Relaxed structures from a DFT study of gaseous Mg(NMe2)(OH); name: (dimethylamido)(hydroxo)magnesium

They can include metastable forms and fragments. An ion may have rearranged or come apart. Learned potentials proposed many of the starting structures.

The neutral form of Mg(NMe2)(OH) (2 C, 7 H, 1 Mg, 1 N and 1 O atoms, singlet), relaxed in ωB97X-D3(BJ):
12
pbc="F F F"
Mg 1.094 0.431 -1.243
C -1.278 0.726 0.507
N -0.119 -0.05 0.126
C -0.015 -1.244 0.936
H -1.368 1.635 -0.1
H -2.217 0.161 0.383
H -1.238 1.046 1.562
H 0.081 -1.012 2.01
H 0.862 -1.84 0.657
H -0.897 -1.897 0.83
O 2.209 0.86 -2.544
H 2.886 1.184 -3.123

The anion of Mg(NMe2)(OH) (2 C, 7 H, 1 Mg, 1 N and 1 O atoms, charge -1, doublet), relaxed in ωB97X-D3(BJ):
12
pbc="F F F"
Mg 1.725 0.765 -0.42
C -1.131 0.026 -0.378
N 0.14 -0.17 0.265
C 0.018 -1.08 1.363
H -1.035 0.725 -1.217
H -1.56 -0.917 -0.78
H -1.902 0.437 0.308
H -0.693 -0.727 2.142
H 0.986 -1.231 1.855
H -0.351 -2.083 1.056
O 1.53 1.89 -1.914
H 2.274 2.367 -2.281
